Relaxed structures from a DFT study of interstitial H in amorphous In-Ga-Zn oxide (In:Ga:Zn = 2:2:1)

They can include metastable forms and reference structures, such as a clean host or a free molecule. Learned potentials proposed many of the starting structures, and made any amorphous part.

A periodic cell (Ga28HIn28O98Zn14, charge +1), relaxed in r2SCAN:
169
Lattice="13.0712 0 0 0 13.0712 0 0 0 13.0712" pbc="T T T"
O 1.364 3.902 0.141
O 12.791 6.279 0.087
O 7.488 12.515 0.202
Ga 7.387 5.377 0.35
Ga 1.557 5.781 0.384
Ga 11.139 10.457 0.406
O 1.464 11.955 0.421
O 8.846 4.216 0.53
O 7.801 7.174 0.487
In 10.868 5.129 0.562
O 3.467 5.454 0.681
O 7.085 9.985 0.661
In 11.029 1.026 0.917
O 11.707 3.293 1.089
In 6.098 8.278 1.149
O 12.479 9.36 1.069
In 5.664 11.46 1.144
O 10.357 11.978 1.091
Ga 1.087 10.317 1.169
O 4.052 3.005 1.33
O 4.368 9.762 1.309
O 6.548 1.687 1.429
O 4.26 13.013 1.35
Ga 4.83 1.544 2.048
O 6.611 4.926 2.007
In 12.693 7.558 2.022
Zn 4.631 4.755 2.071
O 9.397 1.363 2.238
In 8.07 2.921 2.227
O 1.279 6.323 2.225
O 10.947 6.446 2.238
In 8.667 12.448 2.25
O 2.005 9.538 2.633
O 12.172 1.132 2.74
In 12.842 3.13 2.742
O 0.063 11.279 2.7
O 6.764 12.012 2.898
O 5.305 8.007 3.041
Ga 3.854 9.341 3.092
O 1.643 3.63 3.369
Ga 0.182 12.895 3.462
Ga 2.135 5.441 3.593
O 9.367 4.42 3.721
Ga 9.978 6.195 3.719
O 4.386 1.469 3.825
O 3.957 5.432 3.76
O 1.841 0.473 3.91
Ga 0.773 10.066 3.924
O 12.694 8.627 4.04
O 6.992 3.007 4.051
In 7.198 5.06 4.128
O 8.306 6.896 4.106
O 4.47 11.007 4.068
O 9.677 12.191 4.075
Zn 3.582 12.729 4.158
Zn 10.794 0.671 4.328
Zn 2.658 2.266 4.257
O 12.073 3.74 4.588
Ga 6.212 11.627 4.599
O 3.398 8.633 4.79
In 4.76 7.043 4.888
Zn 5.927 1.783 5.082
Ga 10.314 3.582 5.129
O 12.468 13.068 5.166
O 1.428 5.677 5.251
O 10.785 6.888 5.262
O 9.813 1.884 5.437
O 7.404 10.471 5.442
O 1.327 10.941 5.377
Ga 11.682 8.537 5.534
Zn 0.597 3.83 5.712
O 6.158 5.526 5.845
O 10.109 9.444 5.83
O 6.096 13.048 5.764
In 8.677 7.878 5.904
In 9.278 11.371 5.875
In 3.251 10.351 6.014
In 1.233 0.016 6.137
O 1.94 2.382 6.142
O 3.285 12.608 6.214
O 6.622 8.029 6.43
O 4.975 2.605 6.626
O 10.061 4.598 6.648
O 4.097 6.968 6.956
Ga 6.613 9.787 7.018
Zn 6.256 3.917 7.079
In 2.166 5.982 7.104
In 11.519 6.047 7.122
O 12.39 7.989 7.204
O 5.052 10.605 7.157
Ga 3.31 2.732 7.41
O 0.144 4.829 7.364
In 9.572 1.588 7.482
O 9.225 12.588 7.516
Ga 5.843 6.803 7.64
In 4.859 12.787 7.597
O 7.946 3.036 7.666
O 2.363 9.773 7.791
O 9.07 7.115 7.863
O 11.596 2.05 7.955
O 2.922 4.347 8.189
O 8.059 9.911 8.156
O 0.977 13.034 8.209
In 8.903 4.96 8.385
O 6.573 5.37 8.534
O 3.558 1.575 8.83
In 3.538 8.445 8.751
Ga 12.551 0.763 8.889
O 2.119 6.914 8.943
Ga 12.44 8.812 8.887
In 12.426 3.729 8.955
Zn 8.049 11.754 8.952
O 6.483 13 9
Zn 7.167 1.757 9.05
O 11.041 5.396 9.105
O 5.499 7.964 9.104
Ga 9.005 8.57 9.081
O 13.045 10.459 9.269
In 1.932 11.16 9.316
O 10.676 9.198 9.404
O 3.924 11.958 9.364
O 9.118 1.671 9.665
Zn 2.031 1.108 9.874
O 0.311 2.091 10.001
O 6.018 3.026 9.956
O 11.55 12.884 10.021
In 2.357 5.182 10.094
Zn 11.308 10.909 10.227
Ga 6.569 4.742 10.33
O 8.421 4.665 10.371
O 12.963 7.864 10.437
O 0.406 4.69 10.524
Zn 4.365 2.263 10.552
O 2.812 9.325 10.58
O 9.221 11.742 10.579
Ga 5.309 12.016 10.569
Ga 9.938 0.363 10.693
O 8.158 8.271 10.723
Zn 6.221 8.732 10.723
O 6.596 10.686 10.658
O 1.633 12.569 10.924
In 11.94 6.118 11.017
H 6.749 2.653 11.197
O 3.795 4.251 11.253
Ga 1.465 8.238 11.329
In 9.303 3.184 11.53
O 5.311 0.574 11.589
O 11.221 4.018 11.628
O 2.241 6.605 11.795
O 2.859 1.829 11.885
O 7.342 2.504 12.001
In 13.014 2.952 12.03
O 6.194 5.44 11.988
O 12.079 11.129 12.042
In 8.137 10.838 12.132
Ga 0.235 12.464 12.146
O 9.909 1.31 12.246
Zn 4.34 6.233 12.221
O 10.244 6.539 12.17
O 4.364 11.253 12.188
Ga 9.046 7.862 12.322
O 4.992 8.152 12.254
Ga 3.675 9.543 12.485
In 3.145 12.948 12.623
O 9.714 9.53 12.743
Ga 6.685 1.001 12.781
O 12.76 1.022 12.77
Ga 3.143 3.471 12.877
O 1.891 9.131 12.946

A periodic cell (Ga28HIn28O98Zn14, charge +1), relaxed in HSE06:
169
Lattice="13.0712 0 0 0 13.0712 0 0 0 13.0712" pbc="T T T"
O 1.348 3.898 0.104
O 12.781 6.278 0.086
O 7.489 12.513 0.21
Ga 7.376 5.386 0.347
Ga 1.542 5.771 0.377
Ga 11.137 10.461 0.404
O 1.477 11.952 0.423
O 8.829 4.222 0.536
O 7.787 7.181 0.473
In 10.861 5.13 0.568
O 3.443 5.447 0.669
O 7.075 9.986 0.651
In 11.027 1.024 0.921
O 11.694 3.302 1.113
O 12.479 9.37 1.08
O 10.368 11.979 1.11
In 6.098 8.289 1.151
Ga 1.097 10.319 1.184
In 5.678 11.461 1.155
O 4.025 3.007 1.322
O 4.379 9.778 1.316
O 4.285 13.015 1.319
O 6.521 1.709 1.401
Ga 4.811 1.55 2.027
O 6.593 4.948 1.999
In 12.682 7.56 2.006
Zn 4.61 4.759 2.06
O 9.374 1.36 2.195
In 8.051 2.906 2.203
O 1.254 6.321 2.219
O 10.951 6.447 2.238
In 8.686 12.445 2.263
O 2.021 9.537 2.642
O 0.093 11.279 2.711
O 12.163 1.123 2.753
In 12.805 3.122 2.766
O 6.79 11.998 2.896
O 5.302 7.999 3.028
Ga 3.871 9.348 3.098
O 1.606 3.627 3.364
Ga 0.186 12.894 3.469
Ga 2.102 5.435 3.587
O 9.379 4.436 3.737
O 3.92 5.441 3.739
Ga 9.997 6.202 3.728
O 4.372 1.479 3.801
O 1.839 0.459 3.936
Ga 0.786 10.057 3.929
O 7.007 3.018 4.025
O 12.69 8.637 4.044
In 7.223 5.07 4.091
O 8.332 6.903 4.115
O 4.482 11.014 4.065
O 9.682 12.201 4.087
Zn 3.597 12.741 4.197
Zn 2.633 2.264 4.251
Zn 10.813 0.663 4.376
O 12.065 3.73 4.605
Ga 6.218 11.634 4.595
O 3.435 8.638 4.797
In 4.747 7.015 4.869
Zn 5.902 1.81 5.065
Ga 10.308 3.597 5.147
O 12.486 13.042 5.176
O 1.44 5.669 5.262
O 10.806 6.881 5.27
O 7.412 10.494 5.446
O 1.347 10.918 5.386
O 9.832 1.897 5.458
Ga 11.683 8.533 5.538
Zn 0.596 3.829 5.721
O 6.061 13.063 5.739
O 6.17 5.545 5.782
O 10.102 9.43 5.825
In 8.694 7.849 5.92
In 9.29 11.355 5.867
In 3.267 10.335 6.021
O 1.949 2.389 6.142
In 1.239 13.047 6.146
O 3.284 12.591 6.234
O 6.661 8.03 6.47
O 4.972 2.659 6.607
O 10.062 4.624 6.656
O 4.109 6.946 6.943
Zn 6.277 3.951 7.048
Ga 6.638 9.793 7.011
In 2.192 5.955 7.101
In 11.528 6.05 7.137
O 5.075 10.604 7.129
O 12.372 7.994 7.216
Ga 3.316 2.733 7.406
O 0.137 4.828 7.366
In 9.571 1.587 7.489
O 9.233 12.591 7.482
In 4.873 12.748 7.59
O 7.957 3.049 7.662
Ga 5.837 6.827 7.656
O 2.401 9.782 7.805
O 9.09 7.12 7.878
O 11.585 2.061 7.971
O 2.901 4.334 8.201
O 8.061 9.922 8.17
O 0.964 13.036 8.207
In 8.917 4.964 8.389
O 6.585 5.387 8.522
O 3.549 1.584 8.829
In 3.51 8.423 8.776
Ga 12.547 0.771 8.886
In 12.43 3.731 8.948
O 2.118 6.891 8.926
Ga 12.437 8.806 8.899
Zn 8.07 11.776 8.938
Zn 7.162 1.765 9.045
O 6.484 12.999 8.971
O 11.048 5.388 9.111
O 5.46 7.95 9.127
Ga 9.012 8.583 9.085
O 0 10.44 9.278
In 1.943 11.154 9.328
O 10.681 9.216 9.407
O 3.929 11.951 9.357
O 9.112 1.662 9.652
Zn 2.023 1.107 9.875
O 0.295 2.092 10.008
O 6.025 3.033 9.968
O 11.523 12.881 9.98
In 2.33 5.177 10.097
Zn 11.335 10.919 10.223
Ga 6.583 4.742 10.318
O 8.43 4.65 10.36
O 12.96 7.851 10.443
Zn 4.367 2.264 10.539
O 0.386 4.687 10.517
O 2.794 9.312 10.586
O 9.197 11.762 10.592
Ga 5.303 12.001 10.57
Ga 9.935 0.368 10.687
O 8.165 8.267 10.721
Zn 6.221 8.725 10.73
O 6.584 10.677 10.679
O 1.628 12.564 10.925
In 11.933 6.112 11.026
H 6.767 2.645 11.196
O 3.768 4.254 11.247
Ga 1.453 8.238 11.347
In 9.305 3.187 11.536
O 5.325 0.556 11.573
O 11.212 4.027 11.655
O 2.221 6.603 11.791
O 2.88 1.811 11.883
O 7.367 2.468 11.981
In 12.987 2.947 12.03
O 6.198 5.435 11.973
In 8.126 10.847 12.133
O 12.075 11.152 12.051
O 9.955 1.33 12.226
Zn 4.33 6.22 12.217
O 10.247 6.549 12.182
O 4.345 11.247 12.179
Ga 0.247 12.469 12.165
Ga 9.045 7.87 12.325
O 4.983 8.147 12.274
Ga 3.676 9.54 12.5
In 3.151 12.938 12.617
O 9.704 9.543 12.749
Ga 6.679 0.986 12.774
O 12.759 1.024 12.782
Ga 3.125 3.463 12.863
O 1.892 9.138 12.952

A periodic cell (Ga28In28O98Zn14), relaxed in r2SCAN:
168
Lattice="13.0712 0 0 0 13.0712 0 0 0 13.0712" pbc="T T T"
O 12.78 6.27 0.1
O 1.348 3.91 0.154
O 7.398 12.605 0.151
Ga 1.548 5.787 0.397
Ga 11.119 10.429 0.428
O 1.451 11.969 0.428
Ga 7.399 5.404 0.509
O 7.791 7.209 0.492
O 8.828 4.198 0.604
In 10.871 5.096 0.592
O 3.444 5.468 0.693
O 7.151 10.081 0.816
In 11.022 1.022 0.97
In 6.113 8.35 1.148
O 12.474 9.343 1.08
O 10.305 11.949 1.086
O 11.657 3.26 1.167
Ga 1.081 10.318 1.152
In 5.668 11.546 1.155
O 6.529 1.855 1.317
O 4.385 9.83 1.285
O 4.25 -0.001 1.357
O 3.997 3.025 1.373
Ga 4.859 1.591 2.049
In 12.663 7.547 2.037
Zn 4.624 4.782 2.075
O 6.594 4.985 2.133
O 1.248 6.329 2.234
O 9.389 1.328 2.305
In 8.095 2.912 2.295
O 10.943 6.406 2.27
In 8.662 12.419 2.293
O 2.019 9.561 2.607
O 0.048 11.258 2.709
O 12.155 1.092 2.78
In 12.775 3.102 2.821
O 6.733 12.159 2.941
O 5.266 8.047 3.004
Ga 3.865 9.395 3.072
O 1.582 3.618 3.382
Ga 0.175 12.861 3.495
Ga 2.068 5.423 3.602
O 3.872 5.439 3.724
O 4.386 1.5 3.827
O 9.355 4.381 3.775
Ga 9.987 6.145 3.761
O 1.83 0.471 3.917
Ga 0.796 10.05 3.921
O 6.996 2.988 4.079
O 8.333 6.871 4.133
O 12.722 8.607 4.053
O 4.489 11.048 4.075
O 9.697 12.152 4.101
Zn 2.636 2.276 4.243
In 7.173 5.045 4.232
Zn 3.587 12.762 4.169
Zn 10.779 0.659 4.379
Ga 6.216 11.696 4.649
O 12.018 3.704 4.661
In 4.666 7.054 4.826
O 3.373 8.687 4.767
Zn 5.894 1.852 5.142
Ga 10.262 3.557 5.22
O 12.46 13.043 5.196
O 1.393 5.664 5.274
O 10.818 6.853 5.282
O 1.339 10.948 5.366
O 9.781 1.848 5.495
O 7.408 10.538 5.479
Ga 11.715 8.494 5.551
O 5.984 5.677 5.73
O 6.079 0.04 5.826
Zn 0.537 3.855 5.769
O 10.146 9.428 5.827
In 8.7 7.875 5.909
In 9.31 11.35 5.916
In 3.267 10.379 6.024
O 1.871 2.373 6.133
In 1.231 0.025 6.153
O 3.283 12.628 6.231
O 6.687 8.072 6.439
O 4.89 2.694 6.603
O 9.96 4.588 6.713
O 4.038 7.011 6.96
In 2.109 6.007 7.131
Ga 6.625 9.795 7.055
O 5.075 10.648 7.149
In 11.364 6.082 7.239
O 12.404 7.969 7.234
Ga 3.232 2.728 7.394
O 0.049 4.882 7.387
In 9.521 1.559 7.55
Ga 5.854 6.745 7.508
O 9.272 12.546 7.571
In 4.863 12.815 7.637
Zn 6.082 3.701 7.651
O 7.932 2.914 7.849
O 2.381 9.767 7.792
O 9.218 7.126 7.856
O 11.576 2.025 7.965
O 2.811 4.323 8.195
O 8.087 9.921 8.183
O 0.945 13.009 8.22
O 6.681 5.396 8.383
In 8.758 4.932 8.455
In 3.575 8.414 8.716
O 3.511 1.528 8.777
Ga 12.52 0.745 8.9
Ga 12.464 8.797 8.906
In 12.4 3.721 8.957
O 2.121 6.915 8.986
O 5.551 7.997 9.006
Zn 8.084 11.743 9.002
Ga 9.037 8.564 9.078
O 6.5 12.967 9.109
O 10.982 5.337 9.2
O 0.007 10.434 9.318
In 1.964 11.128 9.337
Zn 7.223 1.715 9.436
O 10.703 9.199 9.423
O 3.939 11.949 9.379
O 5.776 3.1 9.61
O 9.227 1.614 9.75
Zn 1.998 1.064 9.837
O 0.301 2.08 9.991
In 2.368 5.167 10.117
O 11.623 12.861 10.126
Zn 11.331 10.874 10.271
Zn 4.321 2.211 10.525
O 8.366 4.632 10.471
O 0.407 4.669 10.531
O 12.966 7.845 10.459
O 2.851 9.306 10.568
O 9.255 11.711 10.636
Ga 5.33 12.015 10.586
O 8.179 8.23 10.702
Zn 6.245 8.693 10.655
O 6.601 10.655 10.733
Ga 9.998 0.315 10.797
Ga 6.607 4.167 10.841
O 1.633 12.553 10.931
In 11.944 6.093 11.05
O 3.808 4.232 11.283
Ga 1.491 8.227 11.309
O 5.237 0.621 11.57
In 9.336 3.145 11.571
O 7.302 2.518 11.675
O 11.244 3.979 11.702
O 2.244 6.598 11.805
O 2.79 1.845 11.89
In 13.06 2.923 12.016
O 12.085 11.104 12.087
Ga 0.22 12.464 12.139
O 6.153 5.272 12.224
O 10.244 6.512 12.206
In 8.131 10.87 12.201
O 4.359 11.284 12.183
O 9.848 1.264 12.345
Zn 4.365 6.229 12.255
Ga 9.046 7.838 12.305
O 5.023 8.157 12.255
Ga 3.696 9.561 12.468
In 3.134 12.971 12.628
Ga 6.677 1.14 12.677
O 9.701 9.509 12.747
O 12.725 1.013 12.775
Ga 3.129 3.475 12.898
O 1.902 9.152 12.92

A periodic cell (Ga28HIn28O98Zn14, charge -1), relaxed in r2SCAN:
169
Lattice="13.0712 0 0 0 13.0712 0 0 0 13.0712" pbc="T T T"
O 12.756 6.256 0.122
O 7.288 12.617 0.219
O 1.264 3.913 0.281
Ga 1.561 5.782 0.395
O 7.705 7.142 0.363
Ga 11.09 10.378 0.378
Ga 7.299 5.329 0.458
O 1.394 11.942 0.47
O 8.784 4.182 0.599
In 10.826 5.11 0.588
O 3.505 5.611 0.619
O 7.22 10.075 0.884
In 10.938 0.968 0.958
O 10.185 11.867 1.044
O 11.604 3.252 1.141
In 6.131 8.366 1.134
O 12.436 9.324 1.094
Ga 1.033 10.293 1.181
O 6.482 1.959 1.267
O 4.395 9.899 1.28
O 3.896 3.038 1.436
In 5.76 11.542 1.355
O 4.297 13.049 1.451
Zn 4.598 4.833 1.984
Ga 4.853 1.632 2.054
O 6.563 5.039 2.149
In 12.642 7.524 2.062
O 1.228 6.297 2.238
O 9.363 1.26 2.349
In 8.108 2.866 2.283
O 10.88 6.441 2.257
In 8.738 12.309 2.51
O 2.023 9.557 2.606
O 12.173 1.056 2.719
In 12.779 3.068 2.753
O 0.052 11.237 2.755
O 5.231 8.034 2.96
Ga 3.863 9.417 3.049
O 6.813 12.056 3.127
O 1.556 3.544 3.423
Ga 0.247 12.876 3.454
Ga 2.008 5.353 3.597
O 3.81 5.388 3.659
O 1.932 0.431 3.842
O 4.459 1.511 3.847
O 9.37 4.417 3.767
Ga 10.024 6.188 3.825
Ga 0.841 10.049 3.959
O 4.539 10.998 4.036
O 7.043 3 4.086
O 12.783 8.6 4.061
Zn 3.701 12.734 4.098
In 7.236 5.079 4.173
O 8.379 6.916 4.231
O 9.908 12.13 4.201
Zn 2.683 2.237 4.26
Zn 10.896 0.69 4.455
O 12.023 3.622 4.619
In 4.531 7.02 4.716
O 3.343 8.687 4.749
Ga 6.287 11.415 4.886
Zn 6.034 1.719 5.076
O 12.597 0.061 5.169
Ga 10.269 3.554 5.198
O 11.039 6.783 5.228
O 1.385 5.608 5.278
O 7.715 10.272 5.286
O 1.408 10.937 5.402
O 9.796 1.844 5.509
O 5.867 5.6 5.566
Ga 11.785 8.458 5.571
Zn 0.525 3.765 5.755
In 8.538 8.262 5.819
O 6.334 13.046 5.811
O 10.288 9.449 5.909
In 3.354 10.38 6.027
In 9.35 11.354 5.998
In 1.344 0.013 6.136
O 1.928 2.328 6.15
O 3.404 12.633 6.183
O 6.562 8.063 6.454
O 4.928 2.292 6.72
O 9.995 4.584 6.689
O 5.377 10.77 6.705
O 4.003 6.95 6.981
In 2.045 5.917 7.159
In 11.393 6.069 7.204
Ga 5.803 6.557 7.196
O 12.478 7.925 7.261
O 0.055 4.811 7.376
Ga 3.24 2.624 7.486
Zn 6.195 3.439 7.535
In 9.618 1.574 7.582
Ga 6.362 9.538 7.582
O 9.309 12.565 7.637
In 5.018 12.93 7.555
O 9.19 7.175 7.757
O 2.6 9.738 7.817
O 11.7 2.006 7.924
O 8.041 2.972 7.854
O 2.895 4.282 8.175
O 6.673 5.375 8.223
O 8.075 9.94 8.176
O 0.994 12.922 8.169
In 8.838 4.989 8.444
In 3.549 8.227 8.832
Ga 12.638 0.72 8.884
O 5.583 8.538 8.934
Ga 12.47 8.787 8.913
O 3.425 1.518 8.951
In 12.44 3.702 9.001
O 2.034 6.828 8.997
Ga 9.059 8.562 9.03
O 6.544 0.018 9.145
Zn 8.093 11.781 9.073
O 10.986 5.334 9.182
O 4.096 11.861 9.206
O 0.079 10.397 9.307
In 2.032 11.172 9.25
O 10.706 9.248 9.38
O 5.792 3.221 9.48
Zn 7.3 1.833 9.577
O 9.381 1.762 9.735
O 0.293 2.052 10.049
Ga 6.234 4.916 10.079
O 11.648 12.868 10.078
Zn 2.047 1.193 10.23
In 2.578 5.117 10.153
Zn 11.365 10.911 10.225
O 8.098 4.825 10.433
O 4.804 6.029 10.359
Zn 4.512 2.232 10.486
O 12.911 7.861 10.499
O 0.479 4.642 10.558
O 8.142 8.182 10.621
O 2.845 9.239 10.596
Ga 5.323 12.073 10.565
Zn 6.262 8.841 10.727
O 9.282 11.825 10.692
Ga 10.072 0.425 10.804
O 6.688 10.791 10.761
O 1.648 12.458 10.917
In 11.992 6.053 11.069
O 3.605 3.748 11.346
Ga 1.437 8.242 11.338
O 7.302 2.322 11.521
In 9.158 3.262 11.546
O 5.087 0.669 11.606
O 11.163 3.988 11.667
O 2.155 6.588 11.798
In 12.978 2.903 12.084
O 12.075 11.084 12.073
O 4.334 11.287 12.099
Ga 0.229 12.443 12.125
O 2.324 1.606 12.245
Zn 4.239 6.457 12.155
O 10.23 6.498 12.164
Ga 9.006 7.805 12.226
O 9.812 1.359 12.346
O 5.074 8.29 12.277
In 8.19 10.988 12.292
H 6.2 4.968 12.464
Ga 3.676 9.602 12.464
O 12.595 0.949 12.733
Ga 6.637 1.133 12.663
O 9.675 9.471 12.677
In 3.134 12.858 12.754
O 1.89 9.156 12.944
Ga 2.941 3.215 12.967

A periodic cell (Ga28HIn28O98Zn14, charge -1), relaxed in HSE06:
169
Lattice="13.0712 0 0 0 13.0712 0 0 0 13.0712" pbc="T T T"
O 12.744 6.253 0.116
O 1.249 3.903 0.241
O 7.288 12.604 0.213
Ga 1.542 5.767 0.381
O 7.695 7.15 0.365
Ga 11.091 10.391 0.387
Ga 7.3 5.337 0.47
O 1.413 11.929 0.467
O 8.779 4.185 0.623
In 10.818 5.117 0.595
O 3.476 5.589 0.599
O 7.209 10.064 0.863
In 10.951 0.964 0.966
In 6.119 8.374 1.116
O 12.438 9.33 1.102
O 10.232 11.879 1.1
O 11.606 3.271 1.156
Ga 1.044 10.285 1.181
O 6.478 1.95 1.265
O 4.403 9.939 1.269
O 3.896 3.036 1.413
In 5.799 11.544 1.389
O 4.336 13.044 1.431
Ga 4.843 1.635 2.038
Zn 4.576 4.837 1.973
In 12.633 7.526 2.049
O 6.542 5.064 2.148
O 1.201 6.291 2.228
O 9.361 1.26 2.329
In 8.1 2.844 2.272
O 10.886 6.441 2.264
In 8.792 12.313 2.548
O 2.035 9.554 2.603
O 12.173 1.055 2.735
In 12.747 3.063 2.777
O 0.078 11.241 2.756
O 5.215 8.044 2.926
Ga 3.876 9.443 3.035
O 6.876 12.021 3.132
O 1.532 3.543 3.403
Ga 0.258 12.877 3.455
Ga 1.976 5.348 3.587
O 3.774 5.409 3.637
O 1.94 0.424 3.843
O 4.452 1.524 3.828
O 9.378 4.433 3.789
Ga 10.039 6.194 3.837
Ga 0.852 10.045 3.954
O 4.569 11.014 4.02
O 7.059 3.012 4.072
In 7.254 5.09 4.141
O 12.782 8.611 4.062
Zn 3.714 12.745 4.124
Zn 2.66 2.234 4.248
O 8.401 6.923 4.245
O 9.925 12.142 4.246
Zn 10.925 0.69 4.515
O 12.015 3.607 4.637
In 4.514 7.026 4.671
O 3.376 8.712 4.741
Ga 6.304 11.407 4.885
Zn 6.014 1.737 5.065
O 12.628 0.05 5.174
Ga 10.263 3.566 5.218
O 11.068 6.771 5.232
O 1.393 5.592 5.283
O 7.725 10.27 5.311
O 1.433 10.934 5.389
O 9.813 1.856 5.537
O 5.873 5.646 5.496
Ga 11.788 8.45 5.571
Zn 0.521 3.762 5.769
In 8.539 8.255 5.832
O 6.308 13.046 5.787
O 10.285 9.433 5.903
In 3.363 10.378 6.028
In 9.362 11.331 6.013
O 1.932 2.322 6.149
In 1.357 13.068 6.144
O 3.408 12.624 6.189
O 6.588 8.055 6.491
O 4.925 2.302 6.721
O 9.995 4.609 6.695
O 5.384 10.757 6.701
O 4.006 6.944 6.954
In 2.072 5.898 7.147
In 11.402 6.07 7.214
Ga 5.799 6.534 7.151
O 12.458 7.93 7.268
O 0.054 4.812 7.383
Ga 3.237 2.616 7.488
In 5.036 12.894 7.538
In 9.617 1.567 7.598
Zn 6.21 3.407 7.559
Ga 6.361 9.529 7.597
O 9.309 12.564 7.621
O 8.064 2.974 7.849
O 9.19 7.181 7.775
O 2.61 9.76 7.816
O 11.688 2.017 7.948
O 2.89 4.276 8.171
O 6.663 5.36 8.194
O 8.066 9.938 8.198
O 0.971 12.921 8.161
In 8.836 4.992 8.435
In 3.533 8.236 8.815
Ga 12.633 0.729 8.894
O 5.548 8.565 8.944
Ga 12.46 8.784 8.919
O 3.39 1.54 8.967
In 12.435 3.71 8.999
O 2.053 6.816 8.972
Ga 9.06 8.567 9.043
O 6.542 0.008 9.121
Zn 8.102 11.787 9.069
O 10.986 5.332 9.182
In 2.027 11.184 9.249
O 4.086 11.882 9.186
O 0.092 10.382 9.308
O 10.707 9.258 9.387
O 5.813 3.204 9.499
Zn 7.304 1.815 9.599
O 9.367 1.749 9.741
O 0.265 2.062 10.069
Ga 6.242 4.911 10.062
In 2.55 5.114 10.143
O 11.62 12.869 10.053
Zn 11.399 10.917 10.227
Zn 2.025 1.205 10.257
O 8.101 4.811 10.412
O 4.821 6.01 10.364
Zn 4.499 2.233 10.481
O 0.452 4.651 10.548
O 12.911 7.846 10.491
O 8.149 8.199 10.639
O 2.833 9.221 10.585
Ga 5.308 12.07 10.55
Zn 6.252 8.833 10.726
O 9.254 11.839 10.71
Ga 10.063 0.42 10.81
O 6.662 10.787 10.768
O 1.621 12.46 10.907
In 11.977 6.056 11.072
O 3.565 3.746 11.324
Ga 1.435 8.234 11.333
O 7.329 2.301 11.544
In 9.155 3.259 11.55
O 5.109 0.659 11.588
O 11.141 4.004 11.687
O 2.141 6.578 11.786
O 4.285 11.282 12.046
In 12.932 2.913 12.091
Zn 4.226 6.442 12.143
O 12.07 11.112 12.088
Ga 0.243 12.451 12.147
O 10.231 6.516 12.182
Ga 9.006 7.821 12.246
O 9.867 1.377 12.341
O 2.375 1.579 12.252
O 5.054 8.284 12.286
In 8.159 10.977 12.276
H 6.209 4.962 12.469
Ga 3.669 9.604 12.454
Ga 6.631 1.115 12.665
O 9.666 9.493 12.699
O 12.619 0.96 12.76
In 3.151 12.842 12.767
O 1.889 9.155 12.934
Ga 2.93 3.214 12.953
